Relaxed structures: Fm-3m VN(100) on I4/m Ba2CaWO6(001)

4 cells of VN(100) on 1 of Ba2CaWO6(001), with [01-1] along [100]; the film is strained by +2.2% and +2.2% in the plane and −1.0% along its normal. The learned potential PET-MAD placed the film on the substrate, for up to three pairs of terminations. DFT then relaxed up to 6 Å on each side of the interface, with the rest of the substrate held and the rest of the film rigid, and the same atoms of each slab alone.

The strained slab of Fm-3m VN(100) alone (24 N and 24 V atoms), relaxed in r2SCAN+rVV10:
48
Lattice="5.9248 0 0 0 5.9248 0 0 0 24" pbc="T T F"
N 2.973 2.868 6.809
N 0.011 3.063 6.809
N 0.009 0.109 6.992
N 2.972 5.822 6.991
V 1.372 1.592 7.126
V 4.572 1.594 7.126
V 1.61 4.336 7.126
V 4.335 4.338 7.126
V 0.01 2.837 8.899
V 2.972 3.095 8.899
N 1.578 1.482 8.991
N 4.367 1.483 8.991
N 1.404 4.449 8.991
N 4.54 4.449 8.991
V 0.01 0.167 9.084
V 2.972 5.764 9.084
N 2.972 0.102 11.046
V 1.315 1.484 11.011
V 4.63 1.485 11.014
N 2.973 2.903 10.984
N 0.011 3.028 10.984
V 1.669 4.446 11.013
V 4.277 4.447 11.011
N 0.009 5.829 11.046
V 0.007 0.003 13.005
V 2.969 0.003 13.005
N 1.488 1.484 13.005
N 4.45 1.484 13.005
V 0.007 2.965 13.005
V 2.969 2.965 13.005
N 1.488 4.446 13.005
N 4.45 4.446 13.005
N 0.016 0.006 15.025
N 2.979 0.006 15.025
N 0.016 2.968 15.025
N 2.979 2.968 15.025
V 1.497 1.486 15.106
V 4.459 1.486 15.106
V 1.497 4.448 15.106
V 4.459 4.448 15.106
V 0.011 0.005 16.904
V 2.973 0.005 16.904
V 0.011 2.968 16.904
V 2.973 2.968 16.904
N 1.496 1.489 17.129
N 4.459 1.489 17.129
N 1.496 4.451 17.129
N 4.459 4.451 17.129

The interface (10 Ba, 5 Ca, 24 N, 30 O, 24 V and 5 W atoms), relaxed in r2SCAN+rVV10:
98
Lattice="5.9248 0 0 0 5.9248 0 0 0 44.8" pbc="T T F"
Ca 2.965 2.96 6.625
O 1.341 1.306 6.796
O 4.62 1.337 6.805
O 1.31 4.583 6.812
O 4.59 4.616 6.812
W 0.003 0 7.014
O 0.006 0.006 8.819
Ba 2.967 0 8.791
Ba 0.004 2.962 8.788
O 2.962 2.955 8.977
O 4.269 1.552 10.942
O 1.556 1.654 10.94
W 2.962 2.96 10.913
O 4.37 4.267 10.933
O 1.655 4.366 10.936
Ca 0 5.922 11.02
O 2.962 2.962 12.862
Ba 2.962 0 13.036
Ba 0 2.962 13.036
O 0 0 13.21
W 0 0 15.132
O 1.396 1.32 15.132
O 4.605 1.396 15.132
Ca 2.962 2.962 15.132
O 1.32 4.529 15.132
O 4.529 4.605 15.132
O 0 0 17.053
Ba 2.962 0 17.227
Ba 0 2.962 17.227
O 2.962 2.962 17.401
Ca 0 0 19.322
O 1.566 1.643 19.322
O 4.282 1.566 19.322
W 2.962 2.962 19.322
O 4.359 4.282 19.322
O 1.643 4.359 19.322
O 2.965 2.959 21.244
Ba 2.962 0.003 21.385
Ba 0.003 2.973 21.385
O 0.003 0.005 21.579
W 0.002 0.017 23.511
O 1.371 1.375 23.493
O 4.576 1.387 23.5
Ca 2.964 2.983 23.544
O 1.367 4.565 23.464
O 4.549 4.583 23.478
Ba 2.953 0.098 25.384
Ba 5.916 3.043 25.384
O 0.025 5.861 25.4
O 3.003 2.804 25.903
V 3.058 3.005 27.787
N 4.551 4.133 27.874
N 1.511 1.049 28.033
N 4.493 1.156 27.962
N 1.476 4.055 28.007
V 5.864 5.547 28.187
V 0.096 2.353 28.297
V 3.072 5.652 28.305
N 3.068 2.59 29.919
V 4.431 4.127 29.984
V 4.499 1.007 30.056
V 1.613 1.232 30.136
N 5.922 2.585 30.125
V 1.562 3.914 30.131
N 0.083 5.521 30.08
N 2.951 5.559 30.154
V 2.85 2.619 32.048
N 1.517 1.058 32.11
N 4.47 1.214 32.083
V 0.189 2.612 32.127
N 4.474 4.006 32.057
N 1.514 4.165 32.115
V 5.774 5.574 32.098
V 3.212 5.564 32.184
V 1.511 1.113 34.098
V 4.473 1.113 34.098
N 0.03 2.594 34.098
N 2.992 2.594 34.098
V 1.511 4.075 34.098
V 4.473 4.075 34.098
N 0.03 5.557 34.098
N 2.992 5.557 34.098
N 1.52 1.116 36.118
N 4.483 1.116 36.118
N 1.52 4.079 36.118
N 4.483 4.079 36.118
V 0.039 2.596 36.199
V 3.001 2.596 36.199
V 0.039 5.559 36.199
V 3.001 5.559 36.199
V 1.515 1.116 37.996
V 4.478 1.116 37.996
V 1.515 4.078 37.996
V 4.478 4.078 37.996
N 0.038 2.599 38.221
N 3 2.599 38.221
N 0.038 5.562 38.221
N 3 5.562 38.221
